Relaxed point defects in Li2CdGeSe4 (Pmn21)

Each is one defect in a periodic cell, named by the atoms that it adds and removes. Nearby atoms may have rearranged, and its site needn't be the most stable one. Unless it was free, the lattice is the bulk crystal's, which may come from another functional.

One interstitial Ge atom (Cd6Ge7Li12Se24, charge +1, atomic moments summing to 0.6 μB), loosely relaxed in r2SCAN+rVV10:
49
Lattice="0 7.1323 -6.7128 8.1196 0 -6.7128 -8.1196 -7.1323 -6.7128" pbc="T T T"
Se 0.073 -0.999 -17.568
Ge -0.01 1.216 -16.786
Ge 4.075 3.459 -15.75
Se -0.03 -5.736 -14.471
Se -2.155 -2.449 -14.372
Se -0.043 1.353 -14.441
Se 4.052 1.236 -14.328
Se 5.965 4.812 -14.317
Se 2.13 -2.477 -14.219
Se -4.115 0.917 -14.138
Ge -4.048 -1.346 -13.528
Cd -0.016 -1.106 -13.518
Li 1.989 2.373 -13.469
Li -2.061 -4.783 -13.428
Li -2.128 2.276 -13.436
Se -4.054 -1.674 -11.174
Se 4.127 5.757 -11.116
Se 4.056 -1.337 -10.993
Se 1.843 2.422 -10.963
Se 6.236 2.384 -10.953
Se 1.933 -4.757 -10.852
Se -1.863 -4.733 -10.922
Se -1.982 2.417 -10.872
Se -0.118 -0.943 -10.847
Cd -4.072 0.702 -10.267
Li 1.875 -2.21 -10.215
Li 6.208 4.784 -10.168
Cd -4.05 -6.056 -10.099
Cd 4.036 1.128 -10.103
Ge -0.025 1.271 -10.101
Li 2.071 4.789 -10.141
Li -6.149 -2.365 -9.986
Li -1.959 -2.389 -10.003
Se -0.003 1.427 -7.754
Se 2.183 4.648 -7.651
Se 2.16 -2.297 -7.593
Se -2.175 -2.488 -7.527
Se 4.045 1.078 -7.441
Cd -0.171 -0.989 -6.78
Cd 0.193 6.136 -6.78
Li -6.079 -4.833 -6.693
Ge -4.088 -1.218 -6.734
Ge 4.066 -1.134 -6.728
Li 2.037 2.326 -6.677
Li -2.039 2.381 -6.727
Se 1.898 2.434 -4.188
Se 0.137 -0.964 -4.149
Li -1.863 -2.173 -3.505
Ge 0.022 1.26 -3.402

Se in place of one Li atom (Cd6Ge6Li11Se25, charge +1), loosely relaxed in r2SCAN+rVV10:
48
Lattice="0 7.1323 -6.7128 8.1196 0 -6.7128 -8.1196 -7.1323 -6.7128" pbc="T T T"
Se -0.003 -1.064 -17.608
Ge -0.067 1.166 -16.889
Se 0.146 1.364 -14.585
Se -0.051 -5.761 -14.462
Se 2.103 -2.461 -14.318
Se -2.173 -2.406 -14.278
Se 5.888 4.722 -14.295
Se -4.049 1.005 -14.144
Li -2.118 -4.798 -13.479
Ge -4.054 -1.238 -13.46
Cd -0.036 -1.015 -13.544
Li -1.941 2.196 -13.517
Se 2.613 2.726 -12.889
Se 3.996 -1.495 -11.11
Se -4.032 -1.436 -11.108
Se 1.813 -4.758 -11.005
Se -1.915 -4.721 -10.983
Se -1.943 2.377 -10.982
Se 4.135 5.794 -11.022
Se 6.216 2.407 -10.935
Se 0.097 -0.969 -10.846
Se 1.954 2.513 -10.56
Li -1.919 -2.323 -10.151
Cd -4.181 1.022 -10.216
Cd -4.045 -5.999 -10.082
Li -6.122 -2.335 -10.124
Cd 4.246 0.892 -10.102
Ge -0.109 1.225 -10.11
Li 6.174 4.782 -10.056
Li 2.009 5.071 -10.057
Li 1.959 -2.482 -9.994
Se -0.004 1.448 -7.769
Se -2.205 -2.509 -7.609
Se 2.183 4.744 -7.59
Se -3.916 0.83 -7.52
Se 3.988 0.994 -7.473
Se 2.067 -2.276 -7.349
Li -6.083 -4.848 -6.783
Ge -4.117 -1.4 -6.769
Cd -0.008 6.047 -6.813
Cd -0.319 -0.924 -6.707
Li -2.103 2.367 -6.711
Li 2.051 2.383 -6.701
Ge 4.122 -1.182 -6.639
Se 1.863 2.389 -4.211
Se -0.079 -0.99 -4.089
Li -2.036 -2.382 -3.384
Ge -0.018 1.254 -3.379

Se in place of one Li atom (Cd6Ge6Li11Se25, charge +3), relaxed in r2SCAN+rVV10:
48
Lattice="0 7.1323 -6.7128 8.1196 0 -6.7128 -8.1196 -7.1323 -6.7128" pbc="T T T"
Se 0.041 -0.999 -17.536
Ge 0.014 1.242 -16.977
Se -0.026 -5.719 -14.413
Se -0.063 1.337 -14.442
Se -2.174 -2.476 -14.276
Se 2.134 -2.422 -14.288
Se 5.982 4.72 -14.278
Se -3.952 0.973 -14.166
Ge -4.035 -1.27 -13.48
Se 2.022 2.332 -13.459
Li -2.153 -4.866 -13.43
Cd -0.053 -1.233 -13.406
Li -2.12 2.508 -13.408
Se -4.062 -1.432 -11.124
Se 4.052 -1.445 -11.063
Se 4.117 5.684 -11.043
Se -1.912 -4.728 -10.874
Se 1.888 -4.675 -10.933
Se 6.272 2.428 -10.911
Se -1.908 2.452 -10.922
Se -0.004 -1.026 -10.779
Se 1.908 2.343 -10.815
Cd -4.08 1.03 -10.347
Cd -4.094 -6.114 -10.102
Li -6.104 -2.334 -10.092
Li -2.011 -2.322 -10.134
Li 1.978 -2.336 -10.081
Cd 4.282 0.965 -10.074
Ge -0.122 1.186 -10.101
Li 1.997 4.886 -10.106
Li 6.201 4.802 -10.046
Se 0.009 1.469 -7.783
Se -2.195 -2.257 -7.624
Se 2.201 4.725 -7.615
Se 2.111 -2.297 -7.52
Se 3.916 0.914 -7.455
Se -4.012 0.951 -7.53
Li -6.009 -4.859 -6.783
Cd 0.069 6.086 -6.799
Ge -4.138 -1.333 -6.682
Li -2.041 2.399 -6.675
Li 2.049 2.401 -6.651
Ge 4.189 -1.257 -6.645
Cd -0.15 -0.888 -6.645
Se 1.9 2.41 -4.167
Se -0.002 -0.974 -4.053
Li -1.96 -2.3 -3.344
Ge 0.029 1.265 -3.333

Se in place of one Li atom (Cd6Ge6Li11Se25, charge -1), loosely relaxed in r2SCAN+rVV10:
48
Lattice="0 7.1323 -6.7128 8.1196 0 -6.7128 -8.1196 -7.1323 -6.7128" pbc="T T T"
Se -0.05 -1.19 -17.575
Ge -0.022 1.051 -16.859
Se -0.077 1.15 -14.501
Se 0.052 -5.833 -14.421
Se 1.19 3.414 -14.355
Se 5.872 4.76 -14.252
Se -2.046 -2.348 -14.239
Se -3.927 1.005 -14.083
Se 3.615 1.032 -14.067
Ge -3.958 -1.242 -13.386
Li -1.879 2.485 -13.407
Li -1.825 -4.651 -13.336
Cd 0.206 -1.181 -13.292
Se 1.865 -5.011 -11.059
Se 3.92 -1.469 -11.059
Se 4.064 5.767 -11.062
Se -3.997 -1.479 -11.034
Se -1.884 -4.792 -10.859
Se -1.969 2.342 -10.886
Se 1.845 2.312 -10.943
Se 6.151 2.277 -10.9
Se 0.012 -1.004 -10.666
Li -6.118 -2.39 -10.074
Li 2.014 4.691 -10.128
Li 6.081 4.673 -10.062
Cd -4.076 -6.084 -10.017
Li 1.87 -2.728 -9.981
Li -1.903 -2.406 -9.974
Cd -4.08 0.963 -9.952
Cd 3.922 0.952 -9.997
Ge -0.024 1.283 -10.023
Se 2.176 -1.36 -7.803
Se -0.176 1.683 -7.674
Se -5.878 -2.542 -7.564
Se 2.294 4.744 -7.582
Se -2.083 -2.247 -7.481
Se 4.287 1.302 -7.35
Li -5.988 -4.916 -6.81
Cd 0.039 5.944 -6.806
Ge -4.083 -1.199 -6.714
Ge 4.185 -0.957 -6.669
Li -2.429 2.328 -6.735
Li 2.07 2.334 -6.733
Cd -0.124 -0.73 -6.594
Se 1.848 2.332 -4.194
Se -0.022 -1.065 -4.002
Li -2.101 -2.364 -3.378
Ge -0.045 1.191 -3.343

Se in place of one Li atom (Cd6Ge6Li11Se25, charge -3), loosely relaxed in r2SCAN+rVV10:
48
Lattice="0 7.1323 -6.7128 8.1196 0 -6.7128 -8.1196 -7.1323 -6.7128" pbc="T T T"
Se -0.042 -1.041 -17.636
Ge -0.022 1.186 -16.795
Se 0.028 1.672 -14.488
Se 0.075 -5.555 -14.337
Se 6.165 4.73 -14.335
Se 1.989 -2.291 -14.184
Se -2.079 -2.191 -14.227
Se -3.999 1.098 -14.197
Se 3.73 1.07 -13.889
Li -2.002 -4.618 -13.451
Ge -4.092 -1.157 -13.522
Cd 0.015 -0.667 -13.351
Li -2.008 2.6 -13.243
Se -0.065 3.789 -12.177
Se 4.314 -1.657 -11.177
Se -4.17 -1.485 -11.185
Se 3.992 5.745 -11.158
Se -1.91 -4.781 -10.98
Se 1.941 -4.878 -10.928
Se 6.146 2.512 -10.828
Se 0.102 -1.23 -10.736
Se 2.041 1.952 -10.726
Se -2.043 1.889 -10.649
Li 1.798 4.544 -10.614
Li -2.049 -2.356 -10.367
Li -1.657 4.463 -10.335
Cd -4.121 -6.056 -10.172
Li 2.21 -2.458 -10.208
Li 6.053 4.888 -10.059
Li -6.204 -2.259 -9.986
Cd 4.253 0.73 -10.042
Ge 0.055 0.999 -9.929
Cd -4.226 0.791 -9.766
Se -2.463 -2.332 -7.941
Se 2.51 -2.426 -7.759
Se 2.243 4.78 -7.793
Se -0.011 1.231 -7.571
Se 4.228 1.037 -7.399
Cd 0.07 -1.294 -6.945
Cd 0.132 6.17 -6.901
Ge -4.121 -1.206 -6.775
Ge 4.237 -1.246 -6.819
Li 2.103 2.358 -6.77
Li -5.963 -4.692 -6.694
Li -2.173 2.294 -6.705
Se 1.911 2.584 -4.205
Se -0.001 -0.718 -4.049
Ge 0.008 1.437 -3.301

Se in place of one Li atom (Cd6Ge6Li11Se25, charge +2, atomic moments summing to 0.6 μB), relaxed in r2SCAN+rVV10:
48
Lattice="0 7.1323 -6.7128 8.1196 0 -6.7128 -8.1196 -7.1323 -6.7128" pbc="T T T"
Se 0.033 -1.034 -17.57
Ge -0.008 1.196 -16.896
Se -0.019 1.319 -14.494
Se -0.037 -5.749 -14.436
Se -2.17 -2.44 -14.294
Se 5.903 4.71 -14.277
Se -4.022 0.983 -14.152
Ge -4.044 -1.261 -13.477
Cd -0.014 -1.15 -13.492
Li -2.114 -4.816 -13.445
Li -2.057 2.357 -13.444
Se 2.356 2.638 -13.159
Se -4.035 -1.461 -11.124
Se 4.023 -1.477 -11.091
Se 4.117 5.746 -11.046
Se -1.891 -4.734 -10.921
Se 1.873 -4.728 -10.92
Se -1.949 2.412 -10.943
Se 6.258 2.425 -10.942
Se 0.056 -0.993 -10.827
Se 1.921 2.449 -10.734
Cd -4.123 0.982 -10.24
Cd -4.056 -6.05 -10.089
Li -6.104 -2.349 -10.106
Li -1.945 -2.326 -10.143
Cd 4.279 0.929 -10.114
Ge -0.132 1.206 -10.12
Li 6.187 4.799 -10.068
Li 1.996 4.995 -10.082
Li 1.975 -2.403 -10.028
Se 0.02 1.492 -7.797
Se -5.989 -2.494 -7.589
Se -2.186 -2.413 -7.617
Se 2.187 4.731 -7.607
Se -3.962 0.843 -7.515
Se 3.987 0.986 -7.484
Se 2.034 -2.193 -7.439
Cd 0.014 6.054 -6.809
Li -6.059 -4.877 -6.736
Ge -4.12 -1.396 -6.735
Ge 4.136 -1.191 -6.656
Cd -0.293 -0.852 -6.667
Li -2.077 2.351 -6.718
Li 2.072 2.392 -6.683
Se 1.891 2.391 -4.198
Se -0.059 -0.976 -4.067
Ge 0.012 1.265 -3.355
Li -2.007 -2.345 -3.348

Se in place of one Li atom (Cd6Ge6Li11Se25, charge -2, atomic moments summing to 0.6 μB), relaxed in r2SCAN+rVV10:
48
Lattice="0 7.1323 -6.7128 8.1196 0 -6.7128 -8.1196 -7.1323 -6.7128" pbc="T T T"
Se -0.031 -1.041 -17.642
Ge -0.046 1.18 -16.843
Se 0.065 1.524 -14.54
Se 0.049 -5.555 -14.393
Se 6.148 4.771 -14.361
Se -2.08 -2.262 -14.258
Se 2.135 -2.37 -14.211
Se -3.977 1.058 -14.184
Se 3.753 1.022 -13.909
Li -2.037 -4.664 -13.46
Ge -4.043 -1.188 -13.493
Cd 0.072 -0.826 -13.419
Li -1.937 2.418 -13.24
Se 0.079 3.699 -12.126
Se 4.004 5.766 -11.203
Se 4.259 -1.577 -11.096
Se -4.126 -1.511 -11.147
Se 1.895 -4.854 -10.957
Se -1.94 -4.78 -10.975
Se 6.148 2.551 -10.901
Se 0.032 -1.189 -10.764
Se 1.885 2.06 -10.804
Se -2.148 1.961 -10.667
Li 1.858 4.673 -10.402
Cd -4.143 -6.068 -10.159
Li -2.037 -2.407 -10.165
Li 2.132 -2.434 -10.215
Cd 4.226 0.86 -10.118
Li 6.05 4.913 -10.081
Li -6.193 -2.272 -10.008
Ge -0.078 1.027 -9.954
Cd -4.313 0.79 -9.799
Se 2.494 -2.426 -7.773
Se 2.249 4.794 -7.75
Se -2.222 -2.355 -7.673
Se -0.048 1.283 -7.607
Se 4.15 1.073 -7.471
Ge 4.22 -1.207 -6.867
Cd 0.125 6.187 -6.898
Cd 0.256 -1.204 -6.834
Li -2.204 2.332 -6.765
Li 2.061 2.391 -6.788
Li -5.962 -4.76 -6.718
Ge -4.043 -1.227 -6.716
Se 1.889 2.567 -4.227
Se 0.004 -0.727 -4.067
Li -1.678 -2.631 -3.596
Ge -0.024 1.455 -3.348

Se in place of one Cd atom (Cd5Ge6Li12Se25, charge +2), relaxed in r2SCAN+rVV10:
48
Lattice="0 7.1323 -6.7128 8.1196 0 -6.7128 -8.1196 -7.1323 -6.7128" pbc="T T T"
Se -0.001 -0.972 -17.518
Ge -0.015 1.26 -16.795
Se -0.021 -5.713 -14.466
Se 0.006 1.378 -14.434
Se -2.208 -2.443 -14.303
Se 5.948 4.795 -14.332
Se 4.068 1.053 -14.173
Se -4.072 0.993 -14.138
Cd -0.023 -1.111 -13.602
Ge -4.069 -1.253 -13.464
Li -2.084 -4.793 -13.396
Li -2.049 2.257 -13.377
Li 2.031 2.286 -13.362
Se -4.06 -1.435 -11.111
Se 4.087 -1.381 -11.073
Se 4.052 5.738 -11.087
Se 6.215 2.464 -10.952
Se -1.91 -4.718 -10.883
Se 1.866 -4.71 -10.909
Se 0.023 -1.111 -10.901
Se -1.89 2.335 -10.82
Se 1.877 2.346 -10.815
Ge -0.001 1.091 -10.212
Cd -4.048 -6.083 -10.075
Li -6.13 -2.287 -10.098
Li -1.985 -2.333 -10.129
Li 2.016 -2.343 -10.115
Cd -4.148 0.991 -10.145
Cd 4.135 1.049 -10.077
Li 1.997 4.784 -10.116
Li 6.137 4.846 -10.082
Se 0.007 1.138 -7.702
Se -5.864 -2.405 -7.586
Se 2.208 -2.401 -7.559
Se 2.144 4.744 -7.608
Se -2.162 -2.347 -7.541
Se 4.03 1.037 -7.431
Li -6.056 -4.804 -6.713
Ge 4.11 -1.173 -6.701
Ge -4.107 -1.144 -6.691
Se -0.007 -1.093 -6.73
Li -2.071 2.386 -6.738
Li 2.063 2.375 -6.689
Cd 0.03 6.107 -6.736
Se 1.913 2.448 -4.196
Se -0.008 -0.912 -4.123
Li -1.981 -2.362 -3.416
Ge -0.001 1.4 -3.383

Se in place of one Cd atom (Cd5Ge6Li12Se25, charge +1, atomic moments summing to 0.6 μB), loosely relaxed in r2SCAN+rVV10:
48
Lattice="0 7.1323 -6.7128 8.1196 0 -6.7128 -8.1196 -7.1323 -6.7128" pbc="T T T"
Se 0.046 -0.969 -17.5
Ge 0.005 1.265 -16.793
Se -0.016 -5.668 -14.407
Se 0 1.399 -14.436
Se -2.204 -2.447 -14.277
Se 6.028 4.775 -14.289
Se -4.096 0.975 -14.178
Se 4.011 1.067 -14.176
Cd -0.041 -1.082 -13.591
Li -2.085 2.295 -13.48
Li -2.126 -4.822 -13.395
Ge -4.067 -1.256 -13.446
Li 2.021 2.352 -13.355
Se -4.027 -1.37 -11.089
Se 4.13 -1.414 -11.119
Se 4.139 5.687 -11.081
Se -1.883 2.386 -10.95
Se -1.914 -4.742 -10.878
Se 1.865 -4.67 -10.909
Se 0.103 -1.055 -10.91
Se 6.24 2.376 -10.909
Se 1.918 2.375 -10.838
Li -1.913 -2.316 -10.266
Ge 0.004 1.164 -10.243
Cd -4.073 -6.134 -10.129
Li -6.085 -2.329 -10.121
Cd 4.116 1.006 -10.059
Cd -4.106 1.082 -10.148
Li 6.206 4.782 -10.074
Li 2.078 -2.306 -10.039
Li 2.107 4.771 -10.035
Se -0.115 1.252 -7.806
Se -2.234 -2.295 -7.672
Se -5.928 -2.409 -7.6
Se 2.253 -2.441 -7.551
Se 2.154 4.707 -7.522
Se 4.016 0.973 -7.414
Li -6.042 -4.791 -6.701
Ge 4.109 -1.271 -6.72
Ge -4.159 -1.146 -6.734
Se -0.458 -0.904 -6.689
Li 1.998 2.266 -6.694
Li -2.122 2.401 -6.697
Cd 0.048 6.148 -6.732
Se 1.891 2.395 -4.191
Se 0.109 -1.007 -3.963
Li -1.92 -2.349 -3.369
Ge 0.015 1.268 -3.329

Se in place of one Ge atom (Cd6Ge5Li12Se25, charge +2), relaxed in r2SCAN+rVV10:
48
Lattice="0 7.1323 -6.7128 8.1196 0 -6.7128 -8.1196 -7.1323 -6.7128" pbc="T T T"
Se 0.179 -0.9 -17.657
Se -0.014 1.268 -16.784
Se -0.038 -5.7 -14.435
Se -2.129 -2.401 -14.382
Se 0.015 1.339 -14.389
Se 4.027 0.892 -14.187
Se 5.901 4.699 -14.247
Se -4.104 0.973 -14.121
Li -2.112 -4.756 -13.462
Ge -4.038 -1.301 -13.543
Li -2.125 2.333 -13.471
Li 2.155 2.399 -13.538
Cd 0.017 -1.199 -13.423
Se -4.036 -1.632 -11.168
Se 4.177 5.885 -11.072
Se 4.046 -1.482 -11.016
Se -1.928 2.351 -10.958
Se 1.861 2.358 -11.025
Se 6.158 2.361 -10.95
Se 1.916 -4.707 -10.763
Se -1.957 -4.525 -10.847
Se -0.002 -0.989 -10.797
Li 2.1 4.792 -10.21
Li 6.218 4.777 -10.197
Cd -4.214 -5.973 -10.082
Cd -3.895 0.804 -10.106
Cd 4.009 1.006 -10.121
Ge -0.006 1.255 -10.115
Li -6.072 -2.359 -9.914
Li 1.959 -2.197 -9.927
Li -1.94 -2.141 -9.885
Se -0.022 1.468 -7.773
Se 2.206 4.685 -7.654
Se -5.927 -2.517 -7.463
Se 2.15 -2.31 -7.458
Se 4.046 1.048 -7.466
Se -2.129 -2.389 -7.45
Cd -0.004 6.037 -7.094
Ge -4.065 -1.309 -6.651
Ge 4.074 -1.166 -6.718
Cd -0.012 -0.926 -6.684
Li -2.128 2.278 -6.746
Li 2.048 2.329 -6.731
Li -6.099 -4.892 -6.636
Se 1.765 2.501 -4.221
Se 0.038 -0.978 -4.032
Li -1.952 -2.366 -3.356
Ge -0.07 1.265 -3.371

Se in place of one Ge atom (Cd6Ge5Li12Se25, charge +1, atomic moments summing to 0.6 μB), relaxed in r2SCAN+rVV10:
48
Lattice="0 7.1323 -6.7128 8.1196 0 -6.7128 -8.1196 -7.1323 -6.7128" pbc="T T T"
Se 0.117 -1.047 -17.648
Se -0.009 1.235 -16.804
Se -0.046 -5.725 -14.44
Se -2.139 -2.385 -14.35
Se 0.012 1.367 -14.341
Se 5.914 4.712 -14.269
Se 2.181 -2.466 -14.21
Se 4.036 0.931 -14.174
Se -4.101 0.986 -14.15
Li -2.112 -4.754 -13.454
Ge -4.047 -1.273 -13.514
Li -2.125 2.327 -13.453
Li 2.129 2.372 -13.467
Cd 0.008 -1.14 -13.411
Se -4.044 -1.526 -11.147
Se 4.14 5.836 -11.081
Se 4.058 -1.434 -11.035
Se 1.877 2.392 -10.958
Se -2.001 -4.525 -10.911
Se -1.904 2.352 -10.943
Se 6.188 2.381 -10.944
Se 1.969 -4.712 -10.848
Se 0.024 -1 -10.769
Li 2.069 4.815 -10.168
Li 6.189 4.79 -10.165
Cd -4.139 -5.993 -10.111
Cd -3.963 0.892 -10.109
Cd 4.034 1.041 -10.118
Ge 0.011 1.249 -10.095
Li -6.071 -2.374 -9.981
Li 1.994 -2.274 -9.967
Li -1.963 -2.184 -9.942
Se -0.02 1.438 -7.748
Se 2.205 4.696 -7.636
Se -2.15 -2.395 -7.48
Se 2.159 -2.347 -7.483
Se 4.039 1.03 -7.463
Cd 0.01 6.036 -6.959
Li -6.096 -4.86 -6.688
Ge -4.066 -1.281 -6.673
Ge 4.071 -1.189 -6.724
Cd -0.009 -0.975 -6.703
Li -2.116 2.305 -6.744
Li 2.048 2.335 -6.727
Se 1.807 2.441 -4.216
Se 0.015 -0.993 -4.049
Li -1.969 -2.372 -3.368
Ge -0.049 1.25 -3.373

Li in place of one Se atom (Cd6Ge6Li13Se23, charge +1), relaxed in r2SCAN+rVV10:
48
Lattice="0 7.1323 -6.7128 8.1196 0 -6.7128 -8.1196 -7.1323 -6.7128" pbc="T T T"
Se 0.022 -0.845 -17.425
Ge 0.315 1.57 -17.045
Se 0.011 1.543 -14.569
Se -0.12 -5.89 -14.42
Se -2.195 -2.444 -14.271
Se 5.993 4.62 -14.209
Se -4.067 0.906 -14.057
Se 4.052 0.896 -14.13
Se 2.023 -2.451 -14.032
Cd -0.164 -0.84 -13.627
Li -2.204 -4.86 -13.46
Li -2.048 2.226 -13.458
Ge -4.107 -1.35 -13.435
Li 2.025 2.251 -13.43
Li 1.71 -2.921 -11.377
Se -4.171 -1.542 -11.063
Se 4.016 5.575 -11.065
Se -1.933 -4.798 -10.99
Se 3.926 -1.517 -11.005
Se -0.091 -1.015 -10.86
Se 1.98 2.291 -10.902
Se -1.856 2.42 -10.924
Se 6.341 2.399 -10.948
Cd 4.291 1.021 -10.175
Li -2.069 -2.5 -10.116
Ge 0.026 1.238 -10.141
Li 6.196 4.867 -10.09
Cd -3.836 -6.276 -10.038
Li -6.292 -2.36 -9.989
Cd -3.482 0.639 -9.951
Li 1.941 4.7 -10.031
Li 2.038 -0.546 -9.157
Li -6.032 -4.885 -8.009
Se 0.069 1.195 -7.766
Se 2.198 -2.538 -7.651
Se -2.269 -2.521 -7.552
Se 3.948 0.818 -7.509
Se 2.128 4.62 -7.516
Cd -0.03 -1.295 -6.751
Ge 4.07 -1.409 -6.701
Ge -4.1 -1.338 -6.669
Li -2.006 2.201 -6.737
Li 2.062 2.265 -6.564
Cd 0.016 5.978 -6.568
Se -0.059 -1.121 -4.11
Se 1.955 2.25 -3.99
Li -2.059 -2.345 -3.262
Ge -0.012 1.098 -3.339

Li in place of one Se atom (Cd6Ge6Li13Se23, charge +3), relaxed in r2SCAN+rVV10:
48
Lattice="0 7.1323 -6.7128 8.1196 0 -6.7128 -8.1196 -7.1323 -6.7128" pbc="T T T"
Se 0.452 -0.813 -17.734
Ge -0.619 0.891 -16.71
Se -0.113 1.351 -14.532
Se -2.124 -2.446 -14.398
Se 5.892 4.577 -14.378
Se 3.988 0.868 -14.307
Se -4.114 0.85 -14.069
Se 2.041 -2.497 -13.968
Li -2.249 -4.846 -13.568
Ge -4.067 -1.425 -13.525
Li 2.05 2.263 -13.544
Li -2.17 2.273 -13.446
Cd -0.115 -1.073 -13.347
Se -4.054 -1.83 -11.169
Se 6.313 2.46 -11.054
Se 4.22 5.603 -11.138
Se -2.103 -4.825 -10.973
Se 4.03 -1.229 -11.013
Se 1.833 2.42 -11.042
Se -2.013 2.412 -10.948
Se -0.02 -0.944 -10.708
Ge -0.064 1.349 -10.155
Cd 4.158 1.322 -10.204
Li 6.452 4.833 -10.233
Li 2.08 4.773 -10.148
Cd -4.239 -6.314 -10.037
Li -1.89 -2.505 -9.993
Cd -3.355 0.354 -10.05
Li 2.863 -3.13 -9.948
Li -6.103 -2.345 -9.748
Li 2.01 -0.368 -9.087
Li -6.115 -4.925 -7.801
Se 7.91 1.219 -7.754
Se 0.035 1.388 -7.787
Se 2.119 -2.446 -7.615
Se 2.192 4.542 -7.644
Se -2.285 -2.475 -7.514
Se 3.88 0.883 -7.538
Cd -0.017 5.861 -6.995
Ge 4.087 -1.342 -6.774
Cd -0.156 -1.071 -6.797
Li -2.128 2.186 -6.813
Ge -4.149 -1.3 -6.664
Li 2.036 2.293 -6.516
Se 0.084 -1.036 -4.174
Se 1.854 2.403 -3.981
Li -1.968 -2.234 -3.445
Ge -0.083 1.161 -3.388

Li in place of one Se atom (Cd6Ge6Li13Se23, charge -1), relaxed in r2SCAN+rVV10:
48
Lattice="0 7.1323 -6.7128 8.1196 0 -6.7128 -8.1196 -7.1323 -6.7128" pbc="T T T"
Se -0.048 -0.923 -17.637
Ge 0.006 1.255 -16.72
Se 0.067 -5.642 -14.441
Se 0.079 1.04 -14.409
Se -2.13 -2.458 -14.338
Se 5.972 4.744 -14.348
Se -3.934 1.031 -14.204
Se 4.094 1.077 -14.212
Ge -3.913 -1.236 -13.516
Li -1.819 2.382 -13.471
Li 1.987 2.36 -13.495
Li -2.042 -4.763 -13.375
Cd 0.222 -1.381 -12.723
Se 4.111 -1.374 -11.199
Se 4.042 5.668 -11.202
Se -3.856 -1.291 -11.107
Se 1.819 2.267 -10.97
Se -1.795 2.459 -10.968
Se 1.863 -4.696 -10.912
Se 6.286 2.437 -10.919
Se -1.896 -4.616 -10.819
Li 1.856 -2.179 -10.408
Li -1.404 -1.608 -10.355
Cd -4.017 -6.204 -10.177
Li -6.109 -2.109 -10.239
Cd 4.052 1.107 -10.218
Cd -3.974 1.257 -10.177
Li 2.015 4.635 -10.088
Li 6.149 4.838 -10.103
Ge -0.058 0.921 -10.033
Li -3.584 -3.293 -9.292
Se -5.567 -2.508 -7.799
Se 2.151 -2.293 -7.734
Se -1.873 -2.18 -7.684
Se 0.093 1.697 -7.658
Se 4.134 1.025 -7.51
Se 2.234 4.822 -7.54
Ge 4.074 -1.223 -6.86
Cd 0.008 6.138 -6.859
Ge -3.887 -1.175 -6.845
Li -5.933 -4.79 -6.718
Cd 0.223 -0.7 -6.714
Li -2.032 2.367 -6.71
Li 2.195 2.428 -6.699
Se 1.987 2.47 -4.173
Se 0.099 -0.932 -4.068
Li -1.94 -2.317 -3.456
Ge 0.068 1.314 -3.369

Li in place of one Se atom (Cd6Ge6Li13Se23, charge -3), relaxed in r2SCAN+rVV10:
48
Lattice="0 7.1323 -6.7128 8.1196 0 -6.7128 -8.1196 -7.1323 -6.7128" pbc="T T T"
Se 0.117 -1.148 -17.579
Ge 0.497 1.055 -16.593
Se 0.079 -5.784 -14.473
Se 6.07 4.744 -14.328
Se -1.986 -2.288 -14.171
Se 1.864 -2.185 -14.173
Se -4.033 0.91 -14.245
Se 3.896 1.041 -14.1
Cd -0.524 0.12 -13.601
Ge -3.984 -1.312 -13.434
Li -1.876 -4.673 -13.27
Li 1.622 1.958 -13.332
Li -2.494 2.412 -12.966
Se 2.187 -4.854 -11.269
Se -3.973 -1.476 -11.051
Se 4.184 5.604 -11.128
Se 4.013 -1.332 -11
Se 6.338 2.378 -10.973
Se 0.033 -0.94 -10.935
Se 1.935 2.41 -10.835
Se -1.632 -4.813 -10.728
Se -1.835 2.408 -10.627
Cd -3.795 -6.25 -10.232
Li 1.899 -2.557 -10.232
Cd -4.024 0.981 -10.054
Li -6.065 -2.421 -10
Li -1.839 -2.35 -10.045
Cd 4.162 1.134 -9.96
Ge 0.102 1.165 -9.99
Li 2.147 4.826 -10.044
Li 6.227 4.774 -10.014
Li -0.786 -4.558 -8.314
Se 1.202 -3.178 -7.939
Se 0.097 1.244 -7.621
Se -2.365 -2.398 -7.477
Se 2.24 4.697 -7.543
Se 4.296 1.114 -7.355
Li -5.952 -4.677 -7.031
Ge 3.89 -1.355 -6.932
Li -2.046 2.352 -6.852
Cd 0.029 -1.248 -6.764
Ge -4.293 -1.227 -6.674
Li 2.215 2.285 -6.716
Cd 0.033 6.025 -6.742
Se 2.049 2.299 -4.154
Se 0.103 -1.045 -4.101
Li -1.959 -2.254 -3.357
Ge 0.091 1.207 -3.395

Li in place of one Se atom (Cd6Ge6Li13Se23, charge +2, atomic moments summing to 0.6 μB), relaxed in r2SCAN+rVV10:
48
Lattice="0 7.1323 -6.7128 8.1196 0 -6.7128 -8.1196 -7.1323 -6.7128" pbc="T T T"
Se 0.002 -1.047 -17.503
Ge -0.051 1.217 -16.883
Se -0.04 1.434 -14.515
Se -0.098 -5.892 -14.41
Se 5.967 4.589 -14.269
Se -2.191 -2.496 -14.244
Se 4.06 0.933 -14.178
Se -4.055 0.873 -14.08
Se 2.066 -2.431 -13.999
Li -2.193 -4.921 -13.484
Cd -0.178 -0.955 -13.505
Li -2.108 2.274 -13.455
Li 2.036 2.27 -13.496
Ge -4.105 -1.375 -13.434
Li 1.836 -2.59 -11.399
Se -4.144 -1.567 -11.063
Se 4.039 5.551 -11.112
Se -2 -4.841 -10.976
Se 4.005 -1.413 -11.008
Se 1.972 2.322 -10.963
Se 6.361 2.414 -10.969
Se -1.848 2.437 -10.948
Se -0.087 -0.997 -10.788
Cd 4.279 1.12 -10.168
Cd -4.002 -6.329 -10.052
Li -2.044 -2.509 -10.077
Ge 0.038 1.29 -10.145
Li 1.969 4.705 -10.051
Cd -3.414 0.614 -9.973
Li 6.134 4.767 -10.036
Li -6.213 -2.34 -9.881
Li 2.052 -0.457 -9.093
Li -6.011 -4.874 -7.959
Se 0.088 1.263 -7.775
Se 2.172 -2.514 -7.695
Se -2.237 -2.475 -7.544
Se 3.942 0.824 -7.507
Se 2.152 4.588 -7.538
Cd -0.01 -1.221 -6.756
Ge 4.067 -1.419 -6.749
Ge -4.058 -1.277 -6.668
Li -2.006 2.2 -6.749
Cd -0.004 5.927 -6.719
Li 2.08 2.269 -6.536
Se -0.003 -1.086 -4.116
Se 1.947 2.316 -3.971
Li -2.01 -2.316 -3.31
Ge -0.007 1.122 -3.336
